Relaxed structures from a DFT study of one Pt atom on free-standing pristine monolayer 1H-MoSe2

They can include metastable forms and reference structures, such as a clean host or a free molecule. Learned potentials proposed many of the starting structures, and made any amorphous part.

A slab (Mo27PtSe54), relaxed in r2SCAN+rVV10:
82
Lattice="14.8664 8.5831 0 -14.8664 8.5831 0 0 0 17" pbc="T T F"
Se -3.303 3.803 6.239
Se -0.003 3.802 6.239
Se 3.301 3.807 6.224
Se 6.612 3.818 6.22
Se -8.262 6.674 6.21
Se -4.954 6.676 6.21
Se -1.653 6.669 6.22
Se 1.648 6.675 6.211
Se 4.956 6.673 6.211
Se 8.27 6.68 6.239
Se -9.919 9.54 6.223
Se -6.61 9.539 6.211
Se -3.299 9.542 6.223
Se -0.007 9.541 6.223
Se 3.304 9.539 6.21
Se 6.613 9.539 6.223
Se -4.947 12.406 6.239
Se 1.641 12.405 6.238
Se 4.949 12.401 6.22
Se 8.259 12.39 6.223
Se 3.291 15.263 6.238
Se 1.641 0.948 6.26
Se 11.597 6.696 6.345
Se 9.92 9.531 6.26
Se 13.214 9.496 6.346
Se -1.653 12.409 6.26
Se -0.037 15.279 6.345
Mo -3.328 1.929 7.932
Mo 0.022 1.929 7.933
Mo 3.306 1.909 7.897
Mo -8.26 4.769 7.873
Mo -4.962 4.779 7.878
Mo -1.653 4.773 7.892
Mo 1.655 4.778 7.878
Mo 4.954 4.769 7.874
Mo 8.254 4.766 7.892
Mo -13.185 7.639 7.932
Mo -9.901 7.629 7.878
Mo -6.609 7.629 7.866
Mo -3.306 7.629 7.874
Mo 0 7.629 7.874
Mo 3.303 7.629 7.866
Mo 6.595 7.629 7.878
Mo 9.879 7.639 7.932
Mo -8.26 10.49 7.874
Mo -4.963 10.481 7.878
Mo -1.653 10.486 7.896
Mo 1.657 10.481 7.878
Mo 4.954 10.49 7.873
Mo 8.255 10.492 7.896
Mo -3.312 13.321 7.932
Mo 0.006 13.32 7.932
Mo 3.307 13.349 7.892
Mo 13.214 7.629 8.038
Se -6.614 3.826 9.539
Se 3.308 3.826 9.54
Se 6.597 3.809 9.538
Se -8.249 6.675 9.531
Se -4.962 6.686 9.531
Se -1.653 6.687 9.537
Se 1.656 6.686 9.531
Se 4.943 6.675 9.531
Se -9.899 9.536 9.54
Se -6.615 9.527 9.531
Se -3.312 9.526 9.539
Se 0.006 9.526 9.539
Se 3.309 9.527 9.531
Se 6.593 9.536 9.539
Se 4.964 12.392 9.537
Se 1.674 0.966 9.582
Se -3.324 3.861 9.559
Se 0.018 3.86 9.559
Se -11.515 6.669 9.558
Se 8.209 6.669 9.559
Se 9.887 9.55 9.581
Se -4.986 12.359 9.559
Se -1.652 12.371 9.581
Se 1.681 12.359 9.558
Se -1.654 1.159 9.678
Se 11.385 6.574 9.677
Se 0.175 15.157 9.676
Pt 13.214 7.632 10.79

A slab (Mo27PtSe54), relaxed in r2SCAN+rVV10:
82
Lattice="14.8664 8.5831 0 -14.8664 8.5831 0 0 0 17" pbc="T T F"
Se -1.657 0.956 6.101
Se 1.654 0.956 6.101
Se -6.614 3.818 6.065
Se -3.31 3.821 6.065
Se -0.001 3.805 6.081
Se 3.308 3.821 6.065
Se 6.611 3.818 6.065
Se -11.573 6.681 6.081
Se -8.267 6.68 6.068
Se -4.961 6.679 6.062
Se -1.653 6.668 6.068
Se 1.651 6.668 6.068
Se 4.958 6.679 6.063
Se 8.264 6.68 6.069
Se 11.57 6.681 6.081
Se -9.904 9.538 6.064
Se -6.604 9.539 6.063
Se -3.306 9.532 6.062
Se -0.001 9.531 6.064
Se 3.303 9.532 6.063
Se 6.601 9.539 6.063
Se 9.901 9.538 6.065
Se -4.951 12.402 6.068
Se -1.657 12.39 6.064
Se 1.654 12.39 6.064
Se 4.948 12.402 6.068
Se -0.001 15.256 6.1
Mo -3.334 1.924 7.723
Mo 3.331 1.924 7.722
Mo -8.265 4.771 7.724
Mo -4.963 4.776 7.722
Mo -1.653 4.765 7.732
Mo 1.651 4.766 7.732
Mo 4.96 4.776 7.722
Mo 8.262 4.771 7.724
Mo -9.915 7.632 7.732
Mo -6.61 7.633 7.723
Mo -3.307 7.627 7.722
Mo -0.001 7.625 7.724
Mo 3.305 7.627 7.723
Mo 6.607 7.633 7.723
Mo 9.912 7.632 7.732
Mo -8.252 10.492 7.722
Mo -4.953 10.49 7.722
Mo -1.656 10.482 7.721
Mo 1.654 10.482 7.722
Mo 4.951 10.49 7.723
Mo 8.249 10.492 7.722
Mo -0.001 13.319 7.721
Mo -3.302 13.353 7.731
Mo 3.299 13.352 7.732
Mo -0.001 1.914 7.751
Mo -13.211 7.627 7.752
Mo 13.208 7.626 7.751
Se -1.673 0.965 9.429
Se 1.67 0.965 9.429
Se -6.614 3.818 9.38
Se -3.318 3.826 9.384
Se -0.001 3.822 9.401
Se 3.315 3.825 9.384
Se 6.611 3.818 9.38
Se -11.558 6.672 9.401
Se -8.259 6.677 9.384
Se -4.961 6.68 9.381
Se -1.655 6.676 9.384
Se 1.652 6.676 9.384
Se 4.958 6.679 9.382
Se 8.257 6.677 9.384
Se 11.556 6.672 9.401
Se -9.897 9.542 9.385
Se -6.604 9.539 9.381
Se -3.306 9.532 9.381
Se -0.001 9.532 9.379
Se 3.303 9.532 9.381
Se 6.601 9.539 9.382
Se 9.894 9.542 9.385
Se -4.956 12.396 9.384
Se -1.656 12.382 9.383
Se 1.653 12.382 9.384
Se 4.953 12.396 9.384
Se -0.001 15.236 9.429
Pt -0.003 0.005 10.938

A slab (Mo27PtSe54), relaxed in r2SCAN+rVV10:
82
Lattice="14.8664 8.5831 0 -14.8664 8.5831 0 0 0 17" pbc="T T F"
Se -1.658 0.971 5.781
Se 1.656 0.97 5.781
Se -6.609 3.815 5.799
Se -3.307 3.821 5.798
Se -0.001 3.816 5.801
Se 3.305 3.82 5.798
Se 6.607 3.815 5.799
Se -11.547 6.672 5.782
Se -8.254 6.675 5.798
Se -4.956 6.676 5.801
Se -1.652 6.676 5.8
Se 1.651 6.675 5.8
Se 4.954 6.676 5.801
Se 8.252 6.675 5.797
Se 11.545 6.672 5.781
Se -9.91 9.538 5.799
Se -6.608 9.538 5.8
Se -3.308 9.533 5.799
Se -0.001 9.534 5.8
Se 3.306 9.532 5.799
Se 6.605 9.537 5.799
Se 9.908 9.538 5.798
Se -4.957 12.397 5.801
Se -1.664 12.386 5.783
Se 1.663 12.385 5.783
Se 4.955 12.397 5.801
Se -0.001 15.259 5.806
Mo -13.182 7.649 7.433
Mo 13.18 7.649 7.433
Mo -0.001 13.314 7.435
Mo -3.302 1.913 7.452
Mo -0.001 1.901 7.452
Mo 3.3 1.912 7.453
Mo -8.259 4.77 7.458
Mo -4.958 4.769 7.458
Mo -1.654 4.769 7.458
Mo 1.652 4.769 7.458
Mo 4.956 4.769 7.459
Mo 8.257 4.77 7.457
Mo -9.909 7.625 7.453
Mo -6.608 7.631 7.459
Mo -3.304 7.628 7.459
Mo -0.001 7.628 7.458
Mo 3.302 7.628 7.459
Mo 6.606 7.631 7.458
Mo 9.907 7.625 7.452
Mo -8.259 10.492 7.457
Mo -4.956 10.489 7.458
Mo -1.658 10.491 7.454
Mo 1.656 10.49 7.454
Mo 4.954 10.489 7.458
Mo 8.257 10.492 7.457
Mo -3.299 13.355 7.453
Mo 3.297 13.355 7.453
Se -0.002 15.261 9.023
Se -3.305 3.815 9.115
Se -0.001 3.808 9.113
Se 3.303 3.814 9.116
Se 6.608 3.814 9.117
Se -11.566 6.681 9.112
Se -8.26 6.676 9.116
Se -4.957 6.676 9.117
Se -1.652 6.675 9.117
Se 1.65 6.674 9.117
Se 4.955 6.676 9.117
Se 8.258 6.676 9.115
Se 11.564 6.681 9.111
Se -13.213 9.533 9.111
Se -9.914 9.536 9.11
Se -6.608 9.539 9.117
Se -3.304 9.537 9.116
Se -0.001 9.539 9.112
Se 3.303 9.536 9.116
Se 6.607 9.538 9.116
Se 9.912 9.536 9.109
Se 13.21 9.533 9.111
Se -4.951 12.401 9.113
Se -1.648 12.398 9.112
Se 1.646 12.398 9.113
Se 4.949 12.401 9.113
Se 8.257 12.397 9.116
Pt -0.004 15.274 11.219

A slab (Mo27PtSe54), relaxed in r2SCAN+rVV10:
82
Lattice="14.8664 8.5831 0 -14.8664 8.5831 0 0 0 17" pbc="T T F"
Se -4.971 6.674 6.441
Se 4.957 6.674 6.441
Se -6.609 9.54 6.441
Se -3.308 9.525 6.441
Se 3.294 9.525 6.441
Se 6.594 9.54 6.442
Se -3.303 3.808 6.496
Se 3.289 3.808 6.496
Se 6.614 3.819 6.451
Se -1.653 6.638 6.472
Se 1.639 6.638 6.472
Se -8.299 6.684 6.472
Se 8.284 6.684 6.472
Se -9.924 9.528 6.496
Se -0.007 9.517 6.451
Se 9.91 9.528 6.496
Se -4.936 12.416 6.472
Se -1.661 12.402 6.496
Se 1.646 12.402 6.496
Se 4.922 12.416 6.472
Se 8.238 12.402 6.451
Se -0.007 3.737 6.589
Se 11.62 6.709 6.589
Se 3.232 15.292 6.589
Se 1.61 0.93 6.708
Se 13.241 9.514 6.708
Se -0.007 15.294 6.708
Mo -4.984 4.783 8.114
Mo 4.97 4.783 8.114
Mo 8.259 4.769 8.12
Mo -6.616 7.633 8.104
Mo -3.316 7.621 8.104
Mo -0.007 7.617 8.12
Mo 3.302 7.62 8.104
Mo 6.602 7.633 8.105
Mo -8.24 10.496 8.114
Mo -4.955 10.484 8.104
Mo -1.664 10.459 8.114
Mo 1.65 10.459 8.114
Mo 4.941 10.484 8.105
Mo 8.225 10.496 8.114
Mo 6.593 13.352 8.12
Mo 3.36 1.94 8.182
Mo -1.667 4.773 8.176
Mo 1.652 4.773 8.176
Mo -9.907 7.628 8.176
Mo 9.893 7.628 8.176
Mo 11.491 10.524 8.182
Mo -3.314 13.337 8.176
Mo -0.007 13.274 8.183
Mo 3.3 13.337 8.176
Mo -0.008 1.932 8.366
Mo 13.183 7.612 8.366
Mo 1.669 16.194 8.366
Se 6.615 3.82 9.773
Se -3.369 3.88 9.812
Se 3.355 3.88 9.812
Se -8.234 6.666 9.791
Se -4.974 6.689 9.765
Se -1.67 6.703 9.79
Se 1.655 6.703 9.79
Se 4.959 6.689 9.765
Se 8.22 6.666 9.791
Se -9.829 9.549 9.812
Se -6.595 9.534 9.765
Se -3.32 9.515 9.765
Se -0.007 9.515 9.773
Se 3.306 9.515 9.765
Se 6.58 9.534 9.765
Se 9.814 9.549 9.812
Se -1.69 12.309 9.812
Se 1.675 12.309 9.812
Se -4.984 12.369 9.791
Se 4.97 12.369 9.791
Se 8.237 12.403 9.773
Se -0.007 3.901 9.898
Se 11.478 6.627 9.899
Se 3.374 15.21 9.898
Se 1.952 1.128 10.088
Se 12.899 9.712 10.089
Se -0.007 14.899 10.089
Pt 14.859 8.579 10.559

A slab (Mo27PtSe54), relaxed in r2SCAN+rVV10:
82
Lattice="14.8664 8.5831 0 -14.8664 8.5831 0 0 0 17" pbc="T T F"
Se 8.025 6.526 6.741
Se -1.594 1.16 6.812
Se 3.293 3.817 6.843
Se -3.269 3.981 6.757
Se 0.052 3.958 6.797
Se -11.389 6.599 6.781
Se -8.179 6.626 6.831
Se -4.93 6.701 6.837
Se 1.661 6.737 6.826
Se 4.891 6.652 6.836
Se -1.619 6.751 6.84
Se -9.889 9.479 6.841
Se -6.612 9.5 6.828
Se -3.305 9.549 6.839
Se 3.337 9.542 6.833
Se 6.637 9.5 6.839
Se 0.022 9.581 6.846
Se -8.332 12.31 6.832
Se -5.031 12.336 6.842
Se -1.654 12.397 6.846
Se 1.732 12.375 6.818
Se 5.03 12.356 6.846
Se 8.322 12.352 6.843
Se -3.509 15.137 6.811
Se 9.989 9.436 6.918
Se -13.13 9.544 6.873
Se 0.169 15.165 6.881
Mo 0.103 2.158 8.5
Mo -3.265 2.252 8.5
Mo -8.181 4.73 8.5
Mo 4.925 4.743 8.5
Mo -4.913 4.798 8.5
Mo -1.616 4.849 8.5
Mo 1.661 4.851 8.5
Mo 9.526 7.309 8.5
Mo -12.909 7.52 8.5
Mo -9.819 7.553 8.5
Mo -6.577 7.614 8.5
Mo 3.293 7.65 8.5
Mo 6.538 7.577 8.5
Mo -3.285 7.657 8.5
Mo 0.029 7.684 8.5
Mo 11.803 8.313 8.5
Mo -8.264 10.424 8.5
Mo 8.282 10.449 8.5
Mo -11.512 10.487 8.5
Mo -4.99 10.451 8.5
Mo -1.656 10.504 8.5
Mo 1.71 10.503 8.5
Mo 5.001 10.454 8.5
Mo 0.067 13.208 8.5
Mo -6.728 13.274 8.5
Mo -3.369 13.253 8.5
Mo 3.391 13.327 8.5
Pt -0.626 16.738 8.501
Se 9.989 9.436 10.082
Se -13.13 9.544 10.128
Se 0.17 15.165 10.119
Se -1.594 1.16 10.189
Se 3.293 3.817 10.158
Se -3.269 3.981 10.244
Se 0.052 3.958 10.203
Se -11.389 6.599 10.219
Se -8.179 6.626 10.169
Se -4.93 6.701 10.163
Se 1.661 6.737 10.174
Se 4.891 6.652 10.164
Se -1.619 6.751 10.16
Se -9.889 9.479 10.159
Se -6.612 9.5 10.172
Se -3.305 9.549 10.161
Se 3.337 9.542 10.167
Se 6.637 9.5 10.161
Se 0.022 9.581 10.154
Se -8.332 12.31 10.168
Se -5.031 12.336 10.158
Se -1.654 12.397 10.154
Se 1.732 12.375 10.182
Se 5.03 12.356 10.155
Se 8.322 12.352 10.158
Se -3.509 15.137 10.189
Se 8.025 6.526 10.259

A slab (Mo27PtSe54), relaxed in r2SCAN+rVV10:
82
Lattice="14.8664 8.5831 0 -14.8664 8.5831 0 0 0 17" pbc="T T F"
Se -3.319 9.535 6.443
Se 6.608 9.535 6.443
Se -4.957 12.401 6.443
Se -1.656 12.386 6.443
Se 4.945 12.386 6.443
Se 8.246 12.401 6.443
Se -3.305 3.805 6.498
Se 6.594 3.806 6.498
Se -11.569 6.681 6.498
Se -8.293 6.694 6.474
Se -4.977 6.68 6.453
Se -1.651 6.669 6.498
Se 4.941 6.669 6.499
Se 8.266 6.68 6.453
Se 11.582 6.694 6.474
Se -6.647 9.545 6.474
Se -0.001 9.499 6.474
Se 3.29 9.499 6.474
Se 9.936 9.545 6.474
Se 1.645 12.378 6.453
Se -0.009 15.264 6.498
Se -1.595 0.987 6.592
Se 1.644 6.597 6.592
Se -9.983 9.571 6.592
Se 1.645 0.991 6.713
Se 0.028 3.791 6.712
Se 3.262 3.791 6.712
Mo -4.99 4.774 8.116
Mo -6.622 7.63 8.122
Mo -3.332 7.644 8.116
Mo 6.622 7.644 8.116
Mo 9.911 7.63 8.122
Mo -4.964 10.494 8.107
Mo -1.665 10.482 8.107
Mo 1.644 10.478 8.122
Mo 4.954 10.482 8.106
Mo 8.253 10.494 8.106
Mo -3.304 13.346 8.107
Mo -0.013 13.32 8.116
Mo 3.302 13.32 8.116
Mo 6.593 13.346 8.106
Mo -6.587 13.357 8.116
Mo -1.724 4.801 8.184
Mo 5.013 4.801 8.185
Mo -9.915 7.615 8.179
Mo -0.015 7.634 8.179
Mo 3.304 7.634 8.179
Mo -8.255 10.489 8.179
Mo 11.544 10.489 8.178
Mo 1.644 16.135 8.185
Mo -1.663 16.198 8.179
Mo -0.034 1.889 8.37
Mo 1.645 4.794 8.37
Mo -11.544 10.472 8.37
Se -3.401 3.827 9.814
Se -8.245 6.647 9.793
Se -4.978 6.681 9.774
Se -1.718 6.741 9.814
Se 5.007 6.742 9.814
Se 8.267 6.681 9.775
Se -6.582 9.527 9.793
Se -3.322 9.55 9.767
Se 9.871 9.527 9.793
Se -0.018 9.564 9.793
Se 3.307 9.564 9.793
Se 6.611 9.55 9.767
Se -8.176 12.41 9.814
Se -4.942 12.395 9.767
Se -1.668 12.376 9.767
Se 1.644 12.377 9.775
Se 4.957 12.376 9.767
Se 8.232 12.395 9.767
Se -3.333 15.23 9.793
Se -0.038 15.17 9.814
Se 3.327 15.17 9.814
Se 1.645 6.763 9.902
Se -9.839 9.488 9.902
Se 13.128 9.487 9.902
Se -0.317 3.988 10.092
Se 3.606 3.989 10.092
Se -13.223 9.176 10.093
Pt 1.644 2.858 10.557

A slab (Mo27PtSe54), relaxed in r2SCAN+rVV10:
82
Lattice="14.8664 8.5831 0 -14.8664 8.5831 0 0 0 17" pbc="T T F"
Se 9.676 9.387 6.741
Se 0.058 4.021 6.812
Se -8.185 6.634 6.845
Se -4.893 6.63 6.842
Se 8.186 6.587 6.832
Se -11.482 6.653 6.818
Se 4.945 6.678 6.843
Se -1.617 6.842 6.756
Se 1.704 6.819 6.797
Se 13.009 9.414 6.811
Se -9.738 9.46 6.781
Se -6.527 9.487 6.831
Se 6.543 9.513 6.836
Se -3.278 9.562 6.837
Se 0.032 9.612 6.84
Se 3.313 9.598 6.826
Se -8.237 12.34 6.841
Se -4.96 12.361 6.828
Se -1.653 12.41 6.839
Se 1.674 12.442 6.846
Se 4.989 12.403 6.833
Se 8.289 12.361 6.839
Se -3.379 15.197 6.843
Se -0.002 15.258 6.846
Se -3.226 3.713 6.918
Se 3.388 3.822 6.873
Se -13.045 9.443 6.881
Pt 1.026 2.433 8.5
Mo -1.412 2.59 8.5
Mo -4.933 4.726 8.5
Mo 5.006 4.765 8.5
Mo 1.754 5.019 8.5
Mo -1.613 5.112 8.5
Mo -9.824 7.605 8.5
Mo -6.529 7.591 8.5
Mo 6.576 7.604 8.5
Mo 9.79 7.551 8.5
Mo -3.261 7.659 8.5
Mo 0.036 7.71 8.5
Mo 3.313 7.712 8.5
Mo 11.178 10.17 8.5
Mo -11.257 10.381 8.5
Mo -8.168 10.414 8.5
Mo 8.189 10.438 8.5
Mo -4.925 10.475 8.5
Mo -1.633 10.518 8.5
Mo 1.681 10.544 8.5
Mo 4.945 10.511 8.5
Mo -6.612 13.285 8.5
Mo -3.338 13.312 8.5
Mo 6.653 13.315 8.5
Mo -0.004 13.365 8.5
Mo 3.362 13.364 8.5
Mo -1.717 16.114 8.5
Mo 1.719 16.069 8.5
Se -3.226 3.714 10.082
Se 3.388 3.822 10.127
Se -13.045 9.443 10.119
Se 0.058 4.021 10.189
Se -8.185 6.634 10.154
Se -4.893 6.63 10.157
Se 8.186 6.587 10.168
Se -11.482 6.653 10.182
Se 4.945 6.678 10.157
Se -1.617 6.842 10.243
Se 1.704 6.819 10.203
Se 13.009 9.414 10.19
Se -9.737 9.46 10.219
Se -6.527 9.487 10.169
Se 6.543 9.513 10.164
Se -3.278 9.562 10.163
Se 0.032 9.612 10.16
Se 3.313 9.598 10.174
Se -8.237 12.339 10.159
Se -4.96 12.361 10.172
Se -1.653 12.41 10.161
Se 1.674 12.442 10.154
Se 4.989 12.403 10.167
Se 8.289 12.361 10.161
Se -3.38 15.197 10.158
Se -0.002 15.258 10.154
Se 9.676 9.387 10.259

A slab (Mo27PtSe54), relaxed in r2SCAN+rVV10:
82
Lattice="14.8664 8.5831 0 -14.8664 8.5831 0 0 0 17" pbc="T T F"
Se -12.647 9.208 6.43
Se -9.668 9.451 6.916
Se 3.499 15.09 6.917
Se 3.269 3.856 6.976
Se -8.111 6.589 7.025
Se -6.514 9.483 7.045
Se 5.049 12.343 7.045
Se -8.252 12.374 7.008
Se 1.676 12.402 7.007
Se -0.054 15.266 6.975
Se -6.506 3.766 7.136
Se 0.017 3.931 7.13
Se -4.864 6.611 7.136
Se 8.205 6.631 7.077
Se 11.451 6.625 7.052
Se 4.931 6.683 7.05
Se -1.633 6.821 7.079
Se 1.639 6.798 7.052
Se 9.793 9.447 7.079
Se 6.599 9.507 7.095
Se 13.122 9.464 7.128
Se -3.283 9.558 7.094
Se 0.011 9.605 7.077
Se 3.319 9.567 7.056
Se -4.975 12.369 7.056
Se -1.671 12.414 7.05
Se -3.155 3.728 7.341
Pt 0.624 1.545 7.973
Mo -13.044 7.6 8.426
Mo -11.453 10.355 8.426
Mo -9.799 7.564 8.605
Mo 4.946 4.728 8.65
Mo 1.683 4.949 8.731
Mo -6.543 7.596 8.734
Mo 6.568 7.588 8.737
Mo 3.298 7.676 8.721
Mo -8.192 10.456 8.659
Mo -4.946 10.49 8.732
Mo -1.636 10.544 8.737
Mo 1.677 10.546 8.711
Mo 4.96 10.482 8.732
Mo -6.643 13.3 8.711
Mo -3.348 13.332 8.721
Mo 3.367 13.31 8.66
Mo 6.668 13.311 8.734
Mo 0.03 13.379 8.65
Mo -1.791 16.095 8.731
Mo -4.921 4.748 8.844
Mo 9.819 7.565 8.773
Mo -3.276 7.689 8.795
Mo 0.009 7.74 8.773
Mo 8.221 10.435 8.795
Mo -1.579 5.156 8.896
Mo 11.263 10.233 8.896
Mo -1.313 2.665 8.993
Se -13.142 9.494 10.051
Se 3.275 3.67 10.208
Se -11.521 6.686 10.225
Se -9.9 9.494 10.225
Se 0.111 15.354 10.209
Se -8.31 12.341 10.339
Se 1.675 12.468 10.339
Se 4.911 6.606 10.356
Se 8.172 6.581 10.404
Se -8.234 6.66 10.357
Se 1.687 6.787 10.429
Se -6.6 9.52 10.374
Se 6.535 9.485 10.417
Se -3.296 9.624 10.417
Se 3.303 9.575 10.388
Se 0.037 9.658 10.404
Se -4.99 12.378 10.388
Se 4.973 12.399 10.374
Se -1.614 12.47 10.356
Se -3.382 15.172 10.428
Se -3.246 3.78 10.498
Se -4.934 6.689 10.451
Se 8.258 12.371 10.451
Se 0.055 4.07 10.555
Se -1.636 6.935 10.57
Se 9.693 9.392 10.57
Se 13.02 9.361 10.555

A slab (Mo27PtSe54), relaxed in r2SCAN+rVV10:
82
Lattice="14.8664 8.5831 0 -14.8664 8.5831 0 0 0 17" pbc="T T F"
Pt -13.217 7.632 6.212
Se 1.65 1.159 7.323
Se -11.388 6.574 7.325
Se -0.178 15.157 7.323
Se -1.675 0.967 7.418
Se -0.02 3.86 7.441
Se 3.321 3.86 7.441
Se -8.212 6.669 7.441
Se 11.513 6.669 7.441
Se -9.89 9.55 7.418
Se -1.683 12.359 7.441
Se 1.651 12.372 7.418
Se 4.984 12.359 7.441
Se -6.599 3.809 7.462
Se -3.311 3.826 7.459
Se 6.611 3.826 7.459
Se -4.946 6.675 7.467
Se -1.658 6.686 7.467
Se 1.65 6.687 7.461
Se 4.959 6.686 7.467
Se 8.246 6.675 7.467
Se -6.596 9.536 7.459
Se -3.311 9.527 7.467
Se -0.008 9.526 7.459
Se 3.309 9.526 7.459
Se 6.612 9.528 7.467
Se 9.897 9.536 7.459
Se -4.966 12.392 7.461
Mo -13.216 7.63 8.964
Mo -3.308 1.909 9.102
Mo -0.024 1.929 9.068
Mo 3.325 1.929 9.067
Mo -8.256 4.766 9.107
Mo -4.957 4.769 9.125
Mo -1.658 4.779 9.12
Mo 1.65 4.773 9.107
Mo 4.959 4.779 9.121
Mo 8.258 4.769 9.124
Mo -9.882 7.639 9.068
Mo -6.598 7.629 9.121
Mo -3.305 7.63 9.132
Mo -0.002 7.629 9.125
Mo 3.303 7.629 9.125
Mo 6.606 7.63 9.132
Mo 9.899 7.629 9.12
Mo 13.183 7.638 9.067
Mo -8.257 10.493 9.102
Mo -4.956 10.49 9.125
Mo -1.659 10.481 9.12
Mo 1.65 10.487 9.102
Mo 4.96 10.482 9.121
Mo 8.257 10.49 9.124
Mo -3.309 13.349 9.107
Mo -0.009 13.321 9.068
Mo 3.31 13.321 9.068
Se -1.643 0.948 10.739
Se -11.599 6.696 10.656
Se -13.216 9.496 10.655
Se -9.922 9.531 10.74
Se 1.65 12.409 10.74
Se 0.034 15.279 10.655
Se -6.614 3.818 10.778
Se -3.304 3.807 10.776
Se 0 3.803 10.761
Se 3.3 3.803 10.761
Se -8.272 6.68 10.761
Se -4.958 6.674 10.788
Se -1.651 6.676 10.788
Se 1.65 6.669 10.778
Se 4.952 6.676 10.788
Se 8.259 6.674 10.788
Se 11.573 6.68 10.761
Se -6.616 9.54 10.776
Se -3.306 9.539 10.788
Se 0.004 9.542 10.776
Se 3.296 9.542 10.776
Se 6.607 9.539 10.788
Se 9.917 9.54 10.775
Se -8.262 12.391 10.776
Se -4.951 12.401 10.778
Se -1.644 12.405 10.761
Se 4.945 12.405 10.761

A slab (Mo27PtSe54), relaxed in r2SCAN+rVV10:
82
Lattice="14.8664 8.5831 0 -14.8664 8.5831 0 0 0 17" pbc="T T F"
Se -3.311 4.046 6.576
Se 8.117 6.537 6.592
Se -4.963 6.754 6.647
Se -1.668 1.23 6.692
Se 3.279 3.742 6.706
Se 0.019 3.902 6.652
Se 4.929 6.617 6.664
Se -8.237 6.65 6.687
Se 1.669 6.69 6.663
Se -1.624 6.774 6.651
Se 10.034 9.436 6.745
Se -9.957 9.482 6.73
Se -6.635 9.541 6.673
Se 3.352 9.521 6.656
Se 6.662 9.485 6.658
Se -3.295 9.589 6.682
Se 0.035 9.582 6.688
Se -8.318 12.316 6.685
Se -4.975 12.374 6.708
Se 5.004 12.354 6.696
Se 8.297 12.37 6.657
Se -3.378 15.177 6.723
Se 3.384 15.176 6.72
Se -1.599 12.434 6.765
Se 1.692 12.403 6.765
Se -13.258 9.437 6.87
Se -0.081 15.325 7.281
Mo -3.282 2.32 8.317
Mo 4.923 4.721 8.346
Mo 1.66 4.798 8.344
Mo -4.957 4.855 8.308
Mo -1.638 4.892 8.325
Mo 9.637 7.347 8.348
Mo -6.6 7.647 8.328
Mo 3.322 7.619 8.317
Mo 6.586 7.563 8.321
Mo -3.298 7.678 8.317
Mo 0.03 7.672 8.324
Mo 5.02 10.429 8.327
Mo -4.989 10.474 8.346
Mo 8.307 10.452 8.307
Mo -6.693 13.287 8.349
Mo 6.67 13.31 8.335
Mo -0.02 2.164 8.425
Mo -9.858 7.566 8.389
Mo 11.959 8.398 8.392
Mo -8.289 10.437 8.361
Mo -11.573 10.454 8.404
Mo -1.636 10.496 8.365
Mo 1.737 10.451 8.351
Mo -3.319 13.254 8.404
Mo 3.409 13.295 8.412
Mo 0.069 13.19 8.535
Mo 1.944 16.004 8.552
Pt -0.431 16.866 9.199
Se 10.015 9.446 9.894
Se 3.284 3.806 10.025
Se -3.321 4.075 10.048
Se -8.172 6.627 10.009
Se 4.928 6.642 9.986
Se -4.952 6.741 9.982
Se 1.676 6.714 9.986
Se -1.633 6.781 9.984
Se -9.908 9.489 10.046
Se -6.621 9.519 10.013
Se -3.312 9.543 9.999
Se 0.044 9.54 10.001
Se 3.379 9.488 9.999
Se 6.678 9.485 9.974
Se -8.318 12.331 10.017
Se -5.022 12.345 10.023
Se 5.073 12.304 10.013
Se 8.322 12.357 9.972
Se 0.009 4.014 10.062
Se 8.096 6.55 10.083
Se -13.198 9.491 10.143
Se -1.684 12.326 10.093
Se 1.797 12.253 10.091
Se -3.436 15.166 10.058
Se -1.777 1.393 10.228
Se 3.552 15.112 10.175
Se 0.36 14.885 10.424

A slab (Mo27PtSe54), relaxed in r2SCAN+rVV10:
82
Lattice="14.8664 8.5831 0 -14.8664 8.5831 0 0 0 17" pbc="T T F"
Se -1.659 6.906 6.577
Se 9.768 9.397 6.592
Se -3.311 9.614 6.648
Se -3.18 3.713 6.746
Se -0.015 4.091 6.693
Se -8.211 6.631 6.697
Se -4.918 6.647 6.657
Se 4.931 6.603 6.706
Se 8.201 6.594 6.686
Se 1.672 6.765 6.652
Se -9.83 9.454 6.72
Se -6.585 9.511 6.688
Se 6.581 9.479 6.665
Se 13.14 9.454 6.722
Se 0.027 9.636 6.652
Se 3.321 9.552 6.664
Se -8.305 12.343 6.729
Se 8.315 12.346 6.659
Se -4.984 12.402 6.674
Se -1.644 12.449 6.683
Se 1.687 12.443 6.688
Se 5.003 12.382 6.656
Se -3.324 15.234 6.708
Se -11.523 6.681 6.765
Se 0.051 15.295 6.765
Se 3.262 3.716 6.869
Se 1.57 1.02 7.279
Mo -4.907 4.73 8.308
Mo -1.629 5.18 8.318
Mo -6.545 7.587 8.335
Mo 6.576 7.582 8.346
Mo 9.826 7.564 8.349
Mo -3.305 7.715 8.309
Mo 3.313 7.66 8.344
Mo 0.014 7.753 8.325
Mo 11.289 10.208 8.348
Mo 8.238 10.424 8.322
Mo -4.948 10.508 8.329
Mo -1.646 10.539 8.318
Mo 1.681 10.533 8.325
Mo 4.974 10.481 8.318
Mo -3.337 13.335 8.347
Mo 6.672 13.29 8.327
Mo -1.255 2.674 8.392
Mo 4.946 4.732 8.404
Mo 1.633 5.027 8.425
Mo -9.807 7.573 8.412
Mo -8.207 10.427 8.389
Mo -6.637 13.298 8.361
Mo 3.388 13.312 8.351
Mo 0.016 13.357 8.366
Mo -1.668 16.115 8.403
Mo 1.72 16.053 8.534
Mo -11.272 10.282 8.551
Pt 1.223 2.564 9.198
Se -3.199 3.722 9.894
Se -8.142 6.582 10.014
Se -4.893 6.634 9.973
Se 8.2 6.609 10.018
Se 4.937 6.667 10.025
Se -1.669 6.935 10.049
Se -6.521 9.488 10.009
Se 6.58 9.504 9.987
Se -3.301 9.601 9.982
Se 0.018 9.642 9.985
Se 3.328 9.576 9.987
Se -8.256 12.35 10.047
Se 5.031 12.349 9.999
Se 8.33 12.346 9.975
Se -4.969 12.379 10.014
Se -1.661 12.404 9.999
Se 1.695 12.401 10.001
Se -3.37 15.205 10.023
Se 3.321 3.77 10.143
Se 1.662 6.876 10.062
Se 9.748 9.41 10.084
Se 13.082 9.443 10.058
Se 3.447 15.115 10.091
Se -0.032 15.187 10.093
Se -0.124 4.255 10.229
Se -9.664 9.391 10.175
Se -12.856 9.165 10.423
